Relaxed crystal structures

KAuH2 (P4/mmm), relaxed in r2SCAN:
{"group": "P4/mmm", "cell": {"a": 3.593, "c": 5.42}, "sites": [["K", "1d", 0.5, 0.5, 0.5], ["Au", "1a", 0, 0, 0], ["H", "2g", 0, 0, 0.3018]]}

CsAuH2 (P4/mmm), relaxed in r2SCAN:
{"group": "P4/mmm", "cell": {"a": 4.113, "c": 5.541}, "sites": [["Cs", "1d", 0.5, 0.5, 0.5], ["Au", "1a", 0, 0, 0], ["H", "2g", 0, 0, 0.2953]]}

RbCuH2 (P4/mmm), relaxed in r2SCAN:
{"group": "P4/mmm", "cell": {"a": 3.706, "c": 5.558}, "sites": [["Rb", "1d", 0.5, 0.5, 0.5], ["Cu", "1a", 0, 0, 0], ["H", "2g", 0, 0, 0.2733]]}

RbCuH2 (R-3m), relaxed in r2SCAN:
{"group": "R-3m", "cell": {"a": 4.552, "c": 16.022}, "sites": [["Rb", "3a", 0, 0, 0], ["Cu", "3b", 0, 0, 0.5], ["H", "6c", 0, 0, 0.4053]]}

KAuH2 (R-3m), relaxed in r2SCAN:
{"group": "R-3m", "cell": {"a": 4.471, "c": 14.934}, "sites": [["K", "3a", 0, 0, 0], ["Au", "3b", 0, 0, 0.5], ["H", "6c", 0, 0, 0.3905]]}

Na2CuH3 (P-62m), relaxed in PBE:
{"group": "P-62m", "cell": {"a": 5.258, "c": 3.097}, "sites": [["Na", "2d", "1/3", "2/3", 0.5], ["Cu", "1a", 0, 0, 0], ["H", "3f", 0.308, 0, 0]]}
